Relaxed structures: Rh(001) on N-ended MoN(11−20) (δ-MoN structure)

The metal film is strained to fit the substrate, and the learned potential PET-MAD placed it. DFT then relaxed the substrate's upper half and the film's two nearest planes, with the rest of the film rigid.

The substrate's slab alone (48 Mo and 48 N atoms), relaxed in r2SCAN+rVV10:
96
Lattice="0 11.2597 0 -9.9133 5.6299 0 0 0 25.8387" pbc="T T F"
N -6.488 4.157 5.532
N -1.544 4.157 5.5
N -8.37 6.97 5.5
N -3.426 6.971 5.532
N -6.488 9.786 5.532
N -1.544 9.787 5.5
N -8.37 12.6 5.5
N -3.426 12.601 5.532
Mo -4.841 2.771 5.676
Mo -0.164 5.536 5.665
Mo -5.072 5.586 5.676
Mo -9.75 8.351 5.664
Mo -4.841 8.401 5.676
Mo -5.072 11.216 5.676
Mo -0.164 11.166 5.665
Mo -9.75 13.98 5.664
Mo -7.399 5.643 6.649
Mo -7.399 11.273 6.649
Mo -2.515 2.829 6.65
Mo -2.515 8.459 6.65
N -0.862 1.497 6.86
N -4.073 4.258 6.889
Mo -2.449 5.629 6.88
N -5.841 7.072 6.888
N -0.862 7.127 6.86
Mo -7.465 8.444 6.882
N -9.052 9.941 6.861
N -4.073 9.887 6.889
Mo -2.449 11.259 6.88
N -5.841 12.702 6.888
Mo -7.465 14.074 6.882
N -9.052 15.571 6.861
N -1.652 4.091 8.288
N -6.608 4.269 8.288
Mo -4.957 5.61 8.288
Mo -0.136 5.639 8.288
N -8.261 6.906 8.288
N -3.305 7.084 8.288
Mo -4.957 8.425 8.288
Mo -9.777 8.454 8.288
N -1.652 9.72 8.288
N -6.608 9.899 8.288
Mo -4.957 11.239 8.288
Mo -0.136 11.269 8.288
N -8.261 12.536 8.288
N -3.305 12.714 8.288
Mo -9.777 14.084 8.288
Mo -4.957 14.054 8.288
Mo -2.41 5.639 9.601
Mo -7.503 8.454 9.601
Mo -2.41 11.269 9.601
Mo -7.503 14.084 9.601
Mo -2.603 2.809 9.725
N -4.131 4.275 9.744
N -5.768 7.054 9.732
N -4.146 9.895 9.732
Mo -7.35 11.247 9.725
N -5.779 12.701 9.723
N -0.784 1.449 9.76
Mo -7.38 5.649 9.785
N -0.775 7.085 9.767
Mo -2.585 8.442 9.772
N -9.15 9.877 9.771
N -9.181 15.525 9.781
N -6.556 4.106 11.097
N -3.276 6.937 11.145
N -6.653 9.764 11.125
N -3.281 12.582 11.123
Mo -4.815 2.844 11.181
Mo -0.021 2.765 11.214
Mo -5.047 5.657 11.239
Mo -4.861 8.466 11.214
Mo -9.878 11.278 11.195
Mo -5.095 11.287 11.224
Mo -0.034 8.48 11.29
Mo -9.898 16.825 11.329
Mo -7.342 5.615 12.336
Mo -7.448 14.034 12.348
N -0.989 4.173 12.403
N -8.957 7.09 12.398
N -1.28 9.794 12.36
N -8.935 12.582 12.375
Mo -2.518 2.787 12.477
N -3.933 4.252 12.501
Mo -2.44 5.593 12.469
N -5.904 7.1 12.483
Mo -7.45 8.424 12.456
Mo -2.652 8.399 12.524
Mo -7.4 11.238 12.461
Mo -2.61 11.241 12.473
N -5.928 12.701 12.461
N -8.807 15.495 12.466
N -4.078 9.87 12.569
N -2.385 1.356 13.7
N -2.368 6.939 13.716
N -7.55 9.798 13.683

The substrate's slab alone (48 Mo and 48 N atoms), relaxed in r2SCAN+rVV10:
96
Lattice="0 11.2597 0 -9.9133 5.6299 0 0 0 25.8387" pbc="T T F"
N -6.488 4.157 5.532
N -1.544 4.157 5.5
N -8.37 6.97 5.5
N -3.426 6.971 5.532
N -6.488 9.786 5.532
N -1.544 9.787 5.5
N -8.37 12.6 5.5
N -3.426 12.601 5.532
Mo -4.841 2.771 5.676
Mo -0.164 5.536 5.665
Mo -5.072 5.586 5.676
Mo -9.75 8.351 5.664
Mo -4.841 8.401 5.676
Mo -5.072 11.216 5.676
Mo -0.164 11.166 5.665
Mo -9.75 13.98 5.664
Mo -7.399 5.643 6.649
Mo -7.399 11.273 6.649
Mo -2.515 2.829 6.65
Mo -2.515 8.459 6.65
N -0.862 1.497 6.86
N -4.073 4.258 6.889
Mo -2.449 5.629 6.88
N -5.841 7.072 6.888
N -0.862 7.127 6.86
Mo -7.465 8.444 6.882
N -9.052 9.941 6.861
N -4.073 9.887 6.889
Mo -2.449 11.259 6.88
N -5.841 12.702 6.888
Mo -7.465 14.074 6.882
N -9.052 15.571 6.861
N -1.652 4.091 8.288
N -6.608 4.269 8.288
Mo -4.957 5.61 8.288
Mo -0.136 5.639 8.288
N -8.261 6.906 8.288
N -3.305 7.084 8.288
Mo -4.957 8.425 8.288
Mo -9.777 8.454 8.288
N -1.652 9.72 8.288
N -6.608 9.899 8.288
Mo -4.957 11.239 8.288
Mo -0.136 11.269 8.288
N -8.261 12.536 8.288
N -3.305 12.714 8.288
Mo -9.777 14.084 8.288
Mo -4.957 14.054 8.288
Mo -2.41 5.639 9.601
Mo -7.503 8.454 9.601
Mo -2.41 11.269 9.601
Mo -7.503 14.084 9.601
N -4.139 4.27 9.745
N -5.774 7.085 9.745
N -4.139 9.9 9.745
N -5.774 12.715 9.745
N -0.763 1.442 9.776
Mo -2.594 2.82 9.762
Mo -7.319 5.634 9.762
N -0.763 7.072 9.776
Mo -2.594 8.449 9.762
N -9.15 9.887 9.777
Mo -7.319 11.264 9.762
N -9.15 15.517 9.777
N -6.638 4.123 11.148
N -3.275 6.938 11.149
N -6.638 9.753 11.148
N -3.275 12.568 11.149
Mo -0.041 2.834 11.199
Mo -4.799 2.881 11.222
Mo -9.87 5.652 11.199
Mo -5.113 5.696 11.221
Mo -4.799 8.511 11.222
Mo -0.041 8.464 11.199
Mo -9.87 11.282 11.199
Mo -5.113 11.325 11.221
N -0.989 4.212 12.44
N -8.921 7.027 12.443
N -0.989 9.842 12.44
N -8.921 12.657 12.443
Mo -2.508 2.806 12.497
N -3.949 4.287 12.51
Mo -7.403 5.622 12.497
Mo -2.44 5.613 12.482
N -5.962 7.102 12.51
Mo -7.472 8.428 12.482
Mo -2.508 8.436 12.497
N -3.949 9.916 12.51
Mo -2.44 11.243 12.482
Mo -7.403 11.252 12.497
N -5.962 12.732 12.51
Mo -7.472 14.058 12.482
N -2.331 1.367 13.701
N -2.331 6.997 13.701
N -7.58 9.813 13.702
N -7.58 15.443 13.702

The strained film alone (60 Rh atoms), relaxed in r2SCAN+rVV10:
60
Lattice="0 11.2597 0 -9.9133 5.6299 0 0 0 25.8387" pbc="T T F"
Rh -2.118 3.427 16.072
Rh -5.422 5.303 16.072
Rh -2.779 6.054 16.072
Rh -0.135 6.805 16.072
Rh -8.727 7.18 16.072
Rh -6.083 7.931 16.072
Rh -3.44 8.681 16.072
Rh -0.796 9.432 16.072
Rh -9.388 9.807 16.072
Rh -6.744 10.558 16.072
Rh -4.1 11.309 16.072
Rh -1.457 12.059 16.072
Rh -7.405 13.185 16.072
Rh -4.761 13.936 16.072
Rh -8.066 15.812 16.072
Rh -0.471 2.489 17.855
Rh -3.775 4.365 17.855
Rh -1.131 5.116 17.855
Rh -7.079 6.242 17.855
Rh -4.436 6.992 17.855
Rh -1.792 7.743 17.855
Rh -7.74 8.869 17.855
Rh -5.097 9.62 17.855
Rh -2.453 10.37 17.855
Rh -8.401 11.496 17.855
Rh -5.758 12.247 17.855
Rh -3.114 12.998 17.855
Rh -9.062 14.124 17.855
Rh -6.419 14.874 17.855
Rh -9.723 16.751 17.855
Rh -2.123 3.426 19.718
Rh -5.428 5.303 19.718
Rh -2.784 6.054 19.718
Rh -0.14 6.804 19.718
Rh -8.732 7.18 19.718
Rh -6.088 7.93 19.718
Rh -3.445 8.681 19.718
Rh -0.801 9.431 19.718
Rh -9.393 9.807 19.718
Rh -6.749 10.557 19.718
Rh -4.106 11.308 19.718
Rh -1.462 12.059 19.718
Rh -7.41 13.185 19.718
Rh -4.767 13.935 19.718
Rh -8.071 15.812 19.718
Rh -0.471 2.488 21.612
Rh -3.775 4.365 21.612
Rh -1.132 5.115 21.612
Rh -7.08 6.241 21.612
Rh -4.436 6.992 21.612
Rh -1.793 7.742 21.612
Rh -7.741 8.868 21.612
Rh -5.097 9.619 21.612
Rh -2.454 10.37 21.612
Rh -8.402 11.496 21.612
Rh -5.758 12.246 21.612
Rh -3.114 12.997 21.612
Rh -9.062 14.123 21.612
Rh -6.419 14.874 21.612
Rh -9.723 16.75 21.612
